Relaxed structures from a DFT study of interstitial C near the interface of SiO2 on the polar faces of 4H-SiC

They can include metastable forms and reference structures, such as a clean host or a free molecule. Learned potentials proposed many of the starting structures, and made any amorphous part.

A periodic cell (C92H8O63Si120, charge +1, net moment 1 μB), relaxed in r2SCAN:
283
Lattice="11.0972 0 0 -0.4268 11.089 0 -0.8096 0.6209 25.9901" pbc="T T T"
C 4.047 4.634 0.507
C 4.916 1.643 0.648
C 3.165 7.627 0.625
C 7.957 1.036 0.727
C 0.961 5.303 0.722
C 6.147 6.858 0.687
C 8.257 9.03 0.669
C 10.842 0.111 0.752
C 1.879 2.381 0.757
C 10.008 3.053 0.78
C 7.029 3.888 0.765
C 9.169 6.065 0.827
C 0.174 8.287 0.796
C 5.3 9.818 0.773
C 2.31 10.557 0.752
Si 3.615 2.9 1.239
Si 2.746 5.854 1.167
Si 6.592 2.173 1.333
Si 5.732 5.126 1.283
Si 7.842 7.323 1.339
Si 4.874 8.085 1.324
Si 1.888 8.816 1.338
Si 7.029 10.319 1.266
Si 1.453 0.659 1.371
Si 0.601 3.579 1.377
Si 8.731 4.314 1.392
Si -0.233 6.585 1.433
Si 9.971 9.498 1.357
Si 4.027 11.042 1.352
Si 9.629 1.363 1.488
C 2.755 5.839 3.123
C 6.602 2.145 3.225
C 3.624 2.895 3.164
C 5.735 5.106 3.187
C 7.879 7.317 3.226
C 4.884 8.068 3.21
C 1.91 8.8 3.227
C 10.002 9.516 3.245
C 7.04 10.306 3.186
C 4.04 11.031 3.233
C 1.474 0.663 3.253
C 9.609 1.383 3.324
C 0.625 3.605 3.258
C 8.741 4.348 3.263
C -0.216 6.567 3.286
Si 3.192 1.172 3.849
Si 5.319 3.381 3.834
Si 2.348 4.121 3.817
Si 7.445 5.589 3.845
Si 4.457 6.335 3.815
Si 1.504 7.067 3.845
Si 6.599 8.566 3.83
Si 6.179 0.424 3.851
Si 0.219 1.89 3.913
Si 8.306 2.625 3.885
Si 10.453 4.838 3.886
Si 9.588 7.8 3.879
Si 3.614 9.302 3.856
Si 0.625 10.021 3.869
Si 8.735 10.745 3.889
C 6.189 0.409 5.749
C 5.333 3.372 5.74
C 2.362 4.117 5.733
C 7.461 5.587 5.741
C 4.474 6.334 5.724
C 1.513 7.065 5.745
C 6.609 8.557 5.732
C 3.203 1.164 5.757
C 0.221 1.888 5.792
C 8.317 2.621 5.769
C 10.463 4.84 5.768
C 9.604 7.8 5.765
C 3.627 9.296 5.755
C 0.641 10.021 5.768
C 8.745 10.746 5.774
Si 1.503 0.659 6.397
Si 9.602 1.385 6.382
Si 6.607 2.129 6.373
Si 3.634 2.884 6.38
Si 0.661 3.619 6.377
Si 8.749 4.351 6.367
Si 5.751 5.102 6.355
Si 2.785 5.835 6.376
Si -0.195 6.57 6.364
Si 7.886 7.318 6.355
Si 4.906 8.058 6.363
Si 1.929 8.79 6.382
Si 10.034 9.524 6.391
Si 7.037 10.269 6.388
Si 4.058 11.018 6.382
C 8.763 4.345 8.249
C 5.758 5.101 8.245
C -0.18 6.572 8.245
C 7.895 7.32 8.234
C 1.514 0.659 8.296
C 9.613 1.379 8.261
C 6.614 2.118 8.262
C 3.646 2.875 8.288
C 0.677 3.616 8.261
C 2.792 5.831 8.28
C 4.919 8.053 8.264
C 1.941 8.788 8.279
C 10.049 9.527 8.28
C 7.049 10.27 8.286
C 4.068 11.011 8.286
Si 10.072 3.095 8.85
Si 7.027 3.849 8.837
Si 9.196 6.101 8.822
Si 7.911 0.909 8.912
Si 4.918 1.641 8.935
Si 1.945 2.389 8.923
Si 4.068 4.597 8.916
Si 1.086 5.336 8.905
Si 6.198 6.821 8.885
Si 3.223 7.555 8.911
Si 0.234 8.289 8.896
Si 8.337 9.031 8.891
Si 5.344 9.773 8.913
Si 2.369 10.513 8.914
Si -0.625 11.255 8.912
C 10.094 3.08 10.716
C 7.027 3.84 10.694
C 9.204 6.101 10.675
C 7.926 0.912 10.829
C 1.953 2.395 10.843
C 4.082 4.595 10.836
C 1.094 5.329 10.819
C 6.209 6.817 10.789
C 3.236 7.553 10.823
C 0.243 8.28 10.792
C 8.354 9.024 10.783
C 5.359 9.769 10.824
C 2.38 10.511 10.816
C -0.611 11.26 10.822
C 4.927 1.637 10.879
Si 8.776 4.34 11.11
Si 1.534 0.662 11.424
Si 5.816 5.082 11.398
Si -0.216 6.546 11.393
Si 7.93 7.283 11.384
Si 1.945 8.783 11.418
Si 10.066 9.521 11.399
Si 7.086 10.254 11.41
Si 9.637 1.412 11.461
Si 6.655 2.16 11.453
Si 3.647 2.887 11.499
Si 0.645 3.611 11.452
Si 2.805 5.829 11.453
Si 4.944 8.047 11.459
Si 4.081 10.981 11.475
C 8.785 4.319 12.838
C 1.564 0.66 13.323
C 5.862 5.072 13.29
C -0.24 6.515 13.297
C 7.954 7.252 13.283
C 1.935 8.782 13.301
C 10.083 9.533 13.276
C 7.109 10.238 13.276
C 6.672 2.172 13.399
C 0.612 3.613 13.407
C 2.828 5.842 13.364
C 4.965 8.042 13.406
C 4.105 10.957 13.441
C 9.649 1.43 13.458
C 3.634 2.905 13.506
Si 7.687 5.426 13.811
Si 6.302 0.39 13.904
Si 3.269 1.129 13.931
Si 8.417 2.863 13.905
Si 10.241 4.78 13.858
Si 4.594 6.292 13.928
Si 1.462 7.054 13.887
Si 9.646 7.789 13.864
Si 6.715 8.504 13.948
Si 0.675 10.016 13.892
Si 8.795 10.743 13.939
Si 0.291 1.874 13.999
Si 5.401 3.415 13.995
Si 2.279 4.189 14.051
Si 3.608 9.179 14.053
C 8.768 4.399 15.166
H 1.283 7.146 15.325
O 9.574 7.896 15.503
O 6.069 11.362 15.502
O 5.476 3.66 15.637
O 4.789 6.198 15.566
O 7.015 8.528 15.584
O 0.732 10.203 15.554
O 8.814 10.447 15.56
O 0.588 1.707 15.662
O 1.994 4.461 15.666
O 3.345 8.925 15.683
O 3.141 0.898 15.775
Si 8.507 8.956 16.139
Si 1.479 0.508 16.297
H 8.756 4.447 16.253
Si 5.142 4.96 16.556
C 4.192 1.131 16.78
Si 5.966 0.545 16.974
Si 2.314 5.141 17.109
O 2.248 6.757 17.104
Si 2.977 8.209 17.12
O 9.296 1.674 17.328
H 10.132 2.142 17.27
O 3.821 4.712 17.457
O 6.734 1.81 17.636
O 3.821 2.135 17.55
O 6.188 5.286 17.738
O 8.692 8.918 17.721
O 5.792 10.279 17.808
O 1.527 0.428 17.89
O 4.389 8.019 17.869
O 2.011 9.142 18.036
O 1.432 4.509 18.309
Si 8.159 2.186 18.352
O 8.422 3.765 18.638
Si 5.412 8.962 18.672
O 8.778 6.456 18.76
Si 8.283 7.984 18.973
Si 1.36 10.288 18.977
O 6.673 8.054 19.065
Si 4.199 2.355 19.161
Si 5.66 5.097 19.307
O 5.199 3.545 19.491
Si 8.446 5.093 19.582
O -0.067 9.98 19.638
O 4.859 0.997 19.701
O 8.137 1.368 19.737
O 2.728 2.586 19.738
H 4.619 6.024 19.726
Si 1.663 3.789 19.754
O 4.712 9.462 20.029
O 0.248 3.152 20.188
O 6.976 5.271 20.233
O 2.367 10.641 20.201
O 8.919 8.608 20.31
Si 3.955 10.779 20.543
O 9.528 4.944 20.761
Si 9.977 9.704 20.845
O 2.236 4.8 20.89
Si 8.591 1.189 21.269
O 9.19 11.027 21.331
Si -0.727 3.707 21.37
O 9.364 2.523 21.761
O 0.952 6.797 21.801
O -0.333 9.092 22.112
O 4.399 10.966 22.074
O 7.259 0.994 22.172
Si 1.513 5.341 22.235
O 0.259 4.311 22.53
Si 0.105 7.722 22.817
Si 5.554 11.589 23.041
O 9.89 6.859 23.244
O 2.441 5.553 23.542
O 5.22 1.602 23.908
O 8.819 4.462 24.092
O 1.078 7.989 24.086
O 4.012 3.709 24.192
O 6.082 10.587 24.175
O 9.798 2.051 24.313
O 5.033 5.981 24.297
O 3.911 8.176 24.253
O 6.66 8.226 24.268
O 2.405 10.133 24.33
O 8.65 10.421 24.307
O -0.019 11.202 24.334
O 2.588 1.586 24.364
Si 9.556 5.886 24.485
Si 3.622 5.188 24.607
Si 4.026 2.228 24.765
Si 5.298 7.502 24.808
Si 2.427 8.577 24.771
Si 7.268 9.679 24.794
Si 1.483 11.313 24.9
Si 9.618 11.632 24.877
Si 8.807 3.122 25.042
O 7.475 2.108 25.316
O -0.116 5.679 25.28
O 8.504 6.746 25.371
H 0.994 3.015 25.651
H 6.257 4.501 25.66
H -0.648 8.856 25.691
H 4.463 10.451 25.67

A periodic cell (C92H8O63Si120, charge +1, net moment 1 μB), relaxed in r2SCAN:
283
Lattice="11.0972 0 0 -0.4268 11.089 0 -0.8096 0.6209 25.9901" pbc="T T T"
C 4.062 4.625 0.5
C 4.93 1.625 0.632
C 3.173 7.617 0.623
C 7.96 1.031 0.721
C 1.885 2.372 0.747
C 0.97 5.292 0.716
C 6.159 6.853 0.692
C 8.276 9.016 0.692
C 2.317 10.55 0.746
C 10.85 0.1 0.752
C 10.012 3.042 0.773
C 7.032 3.879 0.767
C 9.18 6.054 0.811
C 0.183 8.278 0.792
C 5.303 9.805 0.772
Si 3.624 2.889 1.225
Si 2.754 5.845 1.162
Si 6.594 2.165 1.335
Si 5.739 5.12 1.287
Si 7.852 7.313 1.347
Si 4.878 8.076 1.326
Si 1.895 8.809 1.334
Si 7.032 10.311 1.26
Si 4.032 11.033 1.349
Si 1.459 0.651 1.368
Si 0.604 3.568 1.372
Si 8.735 4.305 1.384
Si -0.226 6.577 1.428
Si 9.983 9.489 1.368
Si 9.632 1.354 1.483
C 2.75 5.831 3.116
C 1.469 0.657 3.248
C 6.595 2.138 3.223
C 3.62 2.886 3.152
C 5.729 5.1 3.186
C 7.876 7.307 3.227
C 4.879 8.06 3.209
C 1.905 8.794 3.222
C 10.001 9.509 3.249
C 7.035 10.3 3.18
C 4.035 11.024 3.229
C 9.602 1.376 3.318
C 0.619 3.597 3.251
C 8.736 4.343 3.255
C -0.221 6.56 3.279
Si 6.17 0.417 3.85
Si 3.185 1.167 3.846
Si 5.309 3.375 3.832
Si 2.341 4.114 3.811
Si 7.438 5.582 3.847
Si 4.449 6.33 3.815
Si 1.498 7.061 3.843
Si 6.591 8.56 3.829
Si 0.21 1.884 3.909
Si 8.298 2.62 3.88
Si 10.445 4.832 3.882
Si 9.582 7.793 3.88
Si 3.607 9.296 3.855
Si 0.619 10.015 3.87
Si 8.726 10.739 3.888
C 6.171 0.404 5.744
C 3.186 1.16 5.75
C 5.314 3.368 5.734
C 2.345 4.112 5.724
C 7.443 5.582 5.738
C 4.455 6.33 5.72
C 1.495 7.061 5.739
C 6.591 8.552 5.728
C 0.202 1.884 5.785
C 8.298 2.618 5.761
C 10.445 4.836 5.761
C 9.586 7.794 5.762
C 3.609 9.291 5.751
C 0.624 10.017 5.765
C 8.726 10.742 5.769
Si 1.484 0.655 6.395
Si 9.581 1.382 6.377
Si 6.587 2.124 6.369
Si 3.614 2.88 6.377
Si 0.642 3.615 6.373
Si 8.73 4.347 6.365
Si 5.731 5.098 6.353
Si 2.764 5.831 6.374
Si -0.214 6.565 6.364
Si 7.867 7.313 6.356
Si 4.886 8.053 6.364
Si 1.91 8.785 6.382
Si 10.013 9.519 6.39
Si 7.017 10.264 6.387
Si 4.039 11.013 6.382
C 8.733 4.346 8.243
C 5.728 5.1 8.238
C -0.21 6.57 8.242
C 7.864 7.319 8.232
C 1.482 0.658 8.286
C 9.579 1.38 8.251
C 6.583 2.116 8.253
C 3.615 2.874 8.279
C 0.646 3.616 8.253
C 2.762 5.83 8.274
C 4.889 8.052 8.261
C 1.91 8.785 8.274
C 10.014 9.523 8.275
C 7.016 10.267 8.28
C 4.037 11.009 8.28
Si 10.042 3.095 8.846
Si 6.995 3.847 8.832
Si 9.166 6.102 8.823
Si 7.877 0.905 8.906
Si 4.885 1.64 8.932
Si 1.912 2.389 8.918
Si 4.037 4.597 8.912
Si 1.056 5.334 8.906
Si 6.167 6.818 8.885
Si 3.192 7.553 8.912
Si 0.201 8.289 8.897
Si 8.3 9.032 8.895
Si 5.31 9.771 8.916
Si 2.335 10.511 8.912
Si -0.661 11.254 8.901
C 10.053 3.083 10.709
C 6.988 3.838 10.685
C 9.166 6.107 10.674
C 7.879 0.909 10.818
C 1.909 2.397 10.827
C 4.041 4.598 10.823
C 1.055 5.33 10.818
C 6.169 6.816 10.787
C 3.196 7.555 10.821
C 0.197 8.283 10.789
C 8.301 9.029 10.789
C 5.311 9.771 10.825
C 2.33 10.512 10.804
C -0.666 11.261 10.794
C 4.882 1.639 10.864
Si 8.735 4.343 11.103
Si 1.472 0.664 11.406
Si 9.587 1.412 11.445
Si 6.608 2.154 11.439
Si 5.773 5.079 11.393
Si -0.253 6.549 11.397
Si 7.886 7.285 11.387
Si 1.9 8.786 11.419
Si 10.016 9.53 11.392
Si 7.027 10.262 11.426
Si 3.602 2.89 11.495
Si 0.606 3.61 11.454
Si 2.766 5.832 11.454
Si 4.904 8.046 11.465
Si 4.024 10.988 11.478
C 8.743 4.327 12.828
C 1.473 0.665 13.265
C 5.818 5.062 13.282
C -0.278 6.52 13.302
C 7.906 7.254 13.287
C 1.883 8.784 13.296
C 10.019 9.543 13.265
C 7.033 10.255 13.313
C 9.581 1.437 13.425
C 6.623 2.165 13.373
C 0.566 3.613 13.414
C 2.785 5.846 13.363
C 4.923 8.039 13.416
C 4.025 10.975 13.419
C 3.583 2.91 13.462
Si 7.64 5.424 13.805
Si 9.603 7.799 13.847
Si 6.194 0.411 13.918
Si 8.36 2.867 13.879
Si 10.198 4.781 13.857
Si 4.553 6.281 13.929
Si 1.425 7.061 13.905
Si 0.62 10.03 13.881
Si 8.735 10.762 13.927
Si 3.152 1.143 13.961
Si 0.216 1.862 13.988
Si 5.347 3.391 13.962
Si 2.247 4.185 14.045
Si 6.67 8.507 13.966
Si 3.559 9.204 14.036
C 8.721 4.391 15.155
H 1.272 7.133 15.355
O 9.556 7.931 15.48
O 0.667 10.195 15.529
O 6.204 0.402 15.553
O 2.909 1.063 15.595
O 5.5 3.569 15.614
O 4.782 6.124 15.564
O 7.004 8.545 15.603
O 8.728 10.509 15.57
O 0.385 1.642 15.656
O 1.997 4.478 15.668
O 3.325 8.944 15.656
Si 8.507 8.987 16.134
Si 1.488 0.533 16.218
H 8.702 4.433 16.241
Si 5.176 4.875 16.523
Si 6.573 0.645 17.069
H 10.478 1.796 17.146
Si 2.408 5.131 17.1
O 2.517 6.742 17.114
Si 3.09 8.265 17.122
O 7.615 1.83 17.286
O 3.874 4.508 17.424
O 6.267 5.262 17.651
O 8.804 8.946 17.7
O 3.698 11.334 17.675
O 4.567 8.269 17.785
O 6.379 10.339 17.833
O 1.138 11.481 17.824
C 4.869 1.166 17.854
O 10.129 1.619 18.033
O 2.052 9.069 18.074
O 1.48 4.616 18.326
Si 8.709 2.216 18.441
O 8.749 3.829 18.589
Si 5.672 9.078 18.614
O 9.01 6.507 18.74
Si 1.469 10.312 18.935
O 6.811 8.021 19.04
Si 8.433 8.006 18.954
Si 4.464 2.365 19.338
Si 5.873 5.142 19.253
O 2.897 2.643 19.388
O 5.443 3.589 19.503
Si 8.704 5.136 19.548
Si 1.789 3.788 19.691
H 4.814 6.05 19.676
O 0.079 10.025 19.692
O 8.172 1.483 19.78
O 4.978 9.705 19.914
O 7.208 5.316 20.141
O 2.537 10.656 20.145
O 0.435 3.092 20.223
O 9.031 8.646 20.295
O 4.942 1.233 20.366
Si 4.07 10.781 20.677
O 9.739 4.942 20.761
Si 10.091 9.73 20.85
O 2.386 4.717 20.897
Si 8.658 1.194 21.299
O 9.268 11.04 21.325
Si -0.572 3.664 21.374
O 9.47 2.522 21.765
O 1.021 6.739 21.777
O -0.257 9.064 22.117
O 7.327 0.931 22.198
Si 1.624 5.298 22.216
O 4.522 10.649 22.22
O 0.395 4.255 22.553
Si 0.165 7.671 22.79
Si 5.616 11.517 23.077
O 9.938 6.82 23.215
O 2.53 5.552 23.526
O 5.204 1.569 23.815
O 8.835 4.452 24.086
O 1.121 7.932 24.073
O 4.077 3.697 24.2
O 9.769 2.024 24.312
O 5.087 5.978 24.308
O 3.933 8.166 24.261
O 6.673 8.242 24.266
O 2.398 10.112 24.326
O 8.704 10.37 24.32
O 6.158 10.649 24.308
O -0.002 11.221 24.323
O 2.61 1.576 24.354
Si 9.577 5.875 24.47
Si 3.68 5.177 24.611
Si 4.06 2.204 24.74
Si 5.322 7.504 24.814
Si 2.443 8.558 24.768
Si 7.316 9.661 24.83
Si 1.498 11.308 24.894
Si 9.633 11.615 24.88
Si 8.798 3.115 25.037
O 7.444 2.132 25.312
O -0.103 5.668 25.278
O 8.527 6.747 25.355
H 0.994 3.004 25.642
H 6.257 4.491 25.662
H -0.646 8.852 25.687
H 4.46 10.434 25.67

A periodic cell (C92H8O63Si120, charge +2), relaxed in r2SCAN:
283
Lattice="11.0972 0 0 -0.4268 11.089 0 -0.8096 0.6209 25.9901" pbc="T T T"
C 4.045 4.628 0.489
C 4.914 1.626 0.633
C 3.156 7.62 0.615
C 10.834 0.106 0.745
C 7.943 1.034 0.719
C 1.869 2.377 0.743
C 0.951 5.288 0.705
C 6.146 6.857 0.688
C 8.266 9.019 0.696
C 2.301 10.555 0.74
C 9.994 3.041 0.765
C 7.014 3.882 0.764
C 9.171 6.054 0.792
C 0.171 8.284 0.787
C 5.285 9.809 0.77
Si 3.608 2.894 1.218
Si 2.739 5.852 1.154
Si 6.572 2.169 1.336
Si 5.72 5.127 1.282
Si 7.835 7.321 1.344
Si 4.861 8.081 1.321
Si 1.882 8.817 1.329
Si 7.013 10.316 1.255
Si 4.014 11.038 1.348
Si 1.442 0.657 1.362
Si 0.583 3.569 1.37
Si 8.717 4.307 1.377
Si -0.241 6.588 1.424
Si 9.967 9.497 1.367
Si 9.614 1.358 1.482
C 3.604 2.895 3.149
C 2.733 5.839 3.111
C 1.453 0.666 3.245
C 6.579 2.146 3.223
C 0.602 3.605 3.248
C 8.72 4.352 3.249
C 5.712 5.108 3.183
C 7.862 7.314 3.224
C 4.863 8.068 3.205
C 1.89 8.803 3.219
C 9.987 9.518 3.248
C 7.019 10.308 3.178
C 4.019 11.032 3.229
C 9.586 1.384 3.318
C -0.237 6.568 3.273
Si 3.167 1.177 3.843
Si 5.291 3.385 3.83
Si 2.323 4.124 3.808
Si 7.421 5.591 3.845
Si 4.431 6.34 3.812
Si 1.482 7.073 3.84
Si 6.574 8.57 3.827
Si 6.153 0.426 3.85
Si 0.193 1.893 3.908
Si 8.281 2.63 3.879
Si 10.428 4.842 3.88
Si 9.565 7.805 3.88
Si 3.59 9.306 3.854
Si 0.604 10.026 3.869
Si 8.709 10.749 3.888
C 6.155 0.418 5.745
C 3.169 1.174 5.749
C 5.298 3.382 5.733
C 2.327 4.127 5.722
C 7.427 5.597 5.737
C 4.438 6.344 5.718
C 1.477 7.075 5.736
C 6.575 8.566 5.727
C 0.185 1.898 5.785
C 8.282 2.633 5.761
C 10.427 4.851 5.759
C 9.57 7.809 5.762
C 3.592 9.305 5.75
C 0.607 10.031 5.766
C 8.709 10.756 5.77
Si 1.467 0.67 6.393
Si 9.564 1.397 6.379
Si 6.572 2.139 6.369
Si 3.598 2.894 6.374
Si 0.625 3.63 6.371
Si 8.713 4.362 6.365
Si 5.716 5.112 6.351
Si 2.747 5.846 6.371
Si -0.231 6.58 6.364
Si 7.851 7.329 6.356
Si 4.87 8.068 6.362
Si 1.893 8.8 6.381
Si 9.996 9.533 6.392
Si 7.001 10.279 6.387
Si 4.022 11.027 6.38
C 8.716 4.365 8.245
C 5.713 5.12 8.237
C -0.227 6.59 8.242
C 7.847 7.34 8.234
C 1.464 0.677 8.287
C 9.562 1.399 8.254
C 6.568 2.135 8.254
C 3.599 2.894 8.278
C 0.628 3.636 8.252
C 2.744 5.851 8.272
C 4.871 8.072 8.261
C 1.891 8.805 8.275
C 9.996 9.542 8.279
C 6.999 10.287 8.283
C 4.02 11.028 8.282
Si 10.024 3.115 8.847
Si 6.979 3.866 8.834
Si 9.148 6.122 8.824
Si 7.859 0.925 8.912
Si 4.871 1.661 8.926
Si 1.893 2.41 8.912
Si 4.02 4.62 8.903
Si 1.038 5.355 8.904
Si 6.151 6.84 8.884
Si 3.174 7.575 8.911
Si 0.183 8.308 8.898
Si 8.281 9.053 8.902
Si 5.296 9.791 8.914
Si 2.316 10.53 8.906
Si -0.68 11.274 8.901
C 10.036 3.106 10.712
C 6.97 3.86 10.689
C 9.147 6.131 10.675
C 7.86 0.934 10.828
C 1.892 2.42 10.828
C 4.025 4.631 10.815
C 1.038 5.355 10.818
C 6.151 6.844 10.784
C 3.178 7.583 10.822
C 0.178 8.307 10.793
C 8.278 9.059 10.802
C 5.298 9.794 10.829
C 2.312 10.536 10.806
C -0.685 11.285 10.801
C 4.867 1.664 10.864
Si 8.716 4.368 11.107
Si 1.451 0.686 11.39
Si 5.759 5.108 11.389
Si -0.274 6.572 11.398
Si 7.866 7.311 11.391
Si 1.879 8.808 11.42
Si 9.995 9.552 11.397
Si 9.566 1.439 11.451
Si 6.594 2.179 11.455
Si 3.59 2.926 11.463
Si 0.586 3.639 11.453
Si 2.749 5.861 11.452
Si 4.886 8.07 11.466
Si 7.007 10.294 11.451
Si 4.011 11.01 11.454
C 8.724 4.352 12.832
C 1.452 0.687 13.284
C 5.802 5.1 13.271
C -0.3 6.546 13.302
C 7.885 7.285 13.288
C 1.862 8.813 13.306
C 9.997 9.571 13.271
C 9.561 1.462 13.432
C 6.606 2.193 13.397
C 3.575 2.961 13.442
C 0.551 3.644 13.416
C 2.772 5.883 13.361
C 4.904 8.073 13.412
C 7.002 10.296 13.351
C 4.013 10.987 13.415
Si 3.159 1.179 13.79
Si 7.624 5.455 13.808
Si 8.343 2.899 13.898
Si 10.175 4.812 13.863
Si 4.547 6.318 13.933
Si 1.401 7.084 13.905
Si 9.579 7.822 13.857
Si 0.591 10.043 13.883
Si 8.712 10.787 13.949
Si 6.166 0.454 13.995
Si 0.187 1.902 13.978
Si 5.351 3.442 13.975
Si 2.228 4.234 14.04
Si 6.65 8.536 13.978
Si 3.541 9.218 14.043
C 8.703 4.424 15.161
H 1.244 7.163 15.351
O 9.531 7.952 15.487
O 5.992 0.487 15.616
O 0.35 1.682 15.65
O 5.502 3.664 15.608
O 4.806 6.205 15.562
O 6.981 8.563 15.609
O 0.608 10.197 15.557
O 8.735 10.518 15.585
O 2.014 4.505 15.663
O 3.31 9.002 15.67
C 2.874 1.334 15.802
H 8.687 4.46 16.246
Si 8.476 9.001 16.155
Si 1.161 0.481 16.38
O 3.358 2.178 16.437
Si 5.204 4.964 16.544
Si 2.407 5.167 17.105
O 2.415 6.785 17.091
Si 3.082 8.264 17.121
Si 6.362 0.69 17.173
O 7.653 1.659 17.248
O 3.9 4.662 17.445
O 6.311 5.288 17.67
O 8.772 8.938 17.719
O 4.541 8.184 17.791
O 6.225 10.307 17.783
O 5.106 1.365 17.947
O 1.053 11.464 17.942
O 10.115 1.495 18.135
O 2.095 9.137 18.066
O 1.515 4.569 18.316
Si 8.651 2.116 18.434
O 8.752 3.737 18.512
Si 5.623 9.047 18.613
H -0.282 1.829 18.714
O 8.99 6.451 18.663
Si 8.401 7.94 18.939
O 6.784 8.007 19.039
Si 1.462 10.262 19.03
O 3.055 2.601 19.235
Si 4.634 2.216 19.254
Si 5.931 5.065 19.277
O 5.53 3.511 19.461
Si 8.751 5.055 19.466
Si 1.937 3.695 19.631
O 0.059 9.921 19.718
O 8.04 1.468 19.797
H 4.889 5.965 19.756
O 4.908 9.66 19.908
O 0.573 2.942 20.143
O 7.291 5.234 20.14
O 2.515 10.642 20.207
O 9.029 8.515 20.298
O 4.899 1.222 20.486
O 9.87 4.833 20.602
Si 4.073 10.765 20.716
O 2.451 4.644 20.86
Si 10.042 9.634 20.858
Si 8.625 1.144 21.274
Si -0.478 3.557 21.262
O 9.193 10.948 21.262
O 9.555 2.426 21.665
O 1.039 6.68 21.747
O -0.283 9.006 22.131
O 7.343 0.921 22.246
Si 1.659 5.234 22.159
O 4.56 10.565 22.247
O 0.446 4.163 22.462
Si 0.18 7.606 22.766
Si 5.613 11.489 23.087
O 9.951 6.752 23.183
O 2.531 5.497 23.494
O 5.178 1.531 23.815
O 8.803 4.443 24.084
O 1.133 7.884 24.051
O 4.118 3.691 24.216
O 9.724 2.014 24.291
O 5.076 5.984 24.302
O 3.925 8.177 24.26
O 6.672 8.237 24.27
O 2.362 10.106 24.314
O 8.703 10.353 24.321
O 6.156 10.653 24.345
O -0.019 11.238 24.313
O 2.595 1.586 24.357
Si 9.562 5.854 24.455
Si 3.678 5.166 24.592
Si 4.054 2.194 24.735
Si 5.311 7.508 24.805
Si 2.429 8.553 24.752
Si 7.312 9.655 24.834
Si 1.48 11.314 24.884
Si 9.614 11.614 24.868
Si 8.768 3.106 25.028
O 7.41 2.134 25.318
O -0.12 5.662 25.279
O 8.534 6.754 25.346
H 0.977 3.011 25.637
H 6.237 4.489 25.659
H -0.66 8.86 25.682
H 4.442 10.439 25.668
